Relaxed structures from a DFT study of these cases:
- cleavage on the (110) plane of Ag (Fm-3m)
- the (110) surface of Ag (Fm-3m); cut between atomic planes 1.45 Å apart

They can include metastable forms, forms that only their symmetry keeps from distorting, and reference structures, such as a clean host or a free molecule. Many lattices were held, and may come from another functional. Learned potentials proposed many of the starting structures, and made any amorphous part.

A slab (11 Ag atoms), relaxed in r2SCAN with the first 3 atoms held:
11
Lattice="2.9034 0 0 0 4.1061 0 0 0 27" pbc="T T F"
Ag 1.452 2.052 12.057
Ag 0.001 4.105 13.508
Ag 1.452 2.052 14.96
Ag 1.468 2.052 6.357
Ag 0.013 4.105 7.677
Ag 1.458 2.052 9.177
Ag 0.004 4.105 10.605
Ag 2.901 4.105 16.412
Ag 1.446 2.052 17.84
Ag 2.892 4.105 19.34
Ag 1.437 2.052 20.659
